Relaxed point defects in Mg4InGa7Te16 (P1)

Each is one defect in a periodic cell, named by the atoms that it adds and removes. Nearby atoms may have rearranged, and its site needn't be the most stable one. Unless it was free, the lattice is the bulk crystal's, which may come from another functional.

Mg in place of one In atom (Ga28In3Mg17Te64, charge -1), relaxed in r2SCAN:
112
Lattice="8.7552 -8.756 12.0353 -8.7555 8.7573 12.0364 -8.7618 -8.7623 12.0356" pbc="T T T"
Mg 0.023 -0.037 0.053
Mg -2.215 2.163 3.048
Te -0.108 -2.119 4.619
Ga -4.35 0.034 6
Te -2.276 -4.459 7.317
Te 2.287 -4.261 7.324
Te -2.137 0.11 7.415
In 2.158 -6.545 8.994
Mg -2.138 -2.211 9.008
Ga 2.147 -2.207 9.047
Ga -6.598 -2.238 9.082
Ga -6.592 6.512 9.085
Te -4.257 -6.635 10.636
Te 4.499 -6.637 10.637
Te -0.131 -6.39 10.61
Te 0.098 -2.377 10.607
Te -4.462 -2.138 10.626
Te -4.263 2.132 10.632
Ga -4.409 -4.353 12.075
Ga 4.345 -4.346 12.059
Mg -8.743 -0.036 12.088
Ga -4.402 4.401 12.076
Te -2.344 -8.857 13.492
Te 6.405 -8.851 13.494
Te -6.375 -8.639 13.482
Te 2.389 -8.637 13.472
Te -6.639 -4.491 13.464
Te 2.111 -4.486 13.452
Te -2.162 -4.292 13.463
Te -2.347 -0.106 13.485
Te -6.375 0.108 13.483
Te -6.636 4.277 13.465
Mg 2.222 -10.918 15.023
Mg -6.542 -10.905 15.053
Ga -2.26 -10.925 15.06
Ga 6.516 -10.919 15.06
Ga -6.519 -6.602 15.08
Mg -2.238 -6.607 15.09
Ga 2.24 -6.597 15.058
Mg -6.542 -2.155 15.057
Ga -2.254 -2.153 15.059
Ga -6.515 2.157 15.06
Mg -2.219 2.157 15.061
Te -0.102 -10.894 16.635
Te -8.87 -2.132 16.646
Te -0.104 -2.139 16.641
Te -8.647 2.098 16.646
Te -4.297 -11.04 16.74
Te 4.455 -11.021 16.736
Te -8.65 -6.651 16.66
Te 0.114 -6.665 16.652
Te 4.273 -6.429 16.743
Te -4.291 -2.294 16.746
Te -4.474 2.314 16.738
Te -4.485 -6.449 16.759
Ga -8.754 -4.389 18.021
Ga -0.029 -4.405 17.991
Ga -13.112 0.027 18.024
Ga -4.359 0.019 18.024
Ga -8.772 4.359 17.981
Ga -4.389 -8.749 18.063
Te -11.042 -4.469 19.35
Te -2.275 -13.216 19.362
Te 2.287 -13.013 19.357
Te 2.112 -8.892 19.43
Te -2.129 -8.657 19.439
Te -2.273 -4.473 19.365
Te -6.483 -4.276 19.377
Te 2.291 -4.256 19.354
Te -6.634 -0.139 19.438
Te -2.128 0.096 19.44
Te -6.631 -8.878 19.458
Te -10.892 0.091 19.45
In 2.156 -15.301 21.04
Ga -10.892 -6.508 21.006
Ga -2.187 -6.532 21.008
In 2.16 -6.539 21.049
Mg -10.909 -2.241 21.049
Mg -2.173 -2.226 21.047
Ga -10.916 2.24 20.975
Mg -2.162 -10.963 21.05
Mg -6.605 -6.542 21.061
Ga -6.598 -2.278 21.092
Te -0.135 -15.159 22.644
Te 0.091 -11.131 22.644
Te -8.887 -6.393 22.628
Te -0.123 -6.401 22.644
Te -8.663 -2.362 22.635
Te 0.087 -2.364 22.634
Te -4.483 -10.897 22.656
Te -4.258 -6.627 22.657
Te -13.227 -2.136 22.672
Te -4.478 -2.136 22.67
Mg -8.755 -8.761 24.068
Ga -4.384 -4.386 24.075
Mg -8.733 -0.036 24.11
Te -2.176 -13.044 25.492
Te -2.37 -8.864 25.516
Te -6.39 -8.643 25.497
Te -6.63 -4.489 25.474
Te -10.908 -4.281 25.487
Te -2.151 -4.276 25.497
Mg -6.549 -10.903 27.063
Ga -2.243 -10.911 27.095
Ga -6.517 -6.599 27.074
Mg -2.226 -6.601 27.096
Te -8.643 -6.66 28.678
Te -4.308 -11.031 28.766
Te -4.484 -6.441 28.77
Ga -8.781 -4.404 30.015
Te -6.641 -8.899 31.471
Ga -10.926 -6.526 33.011
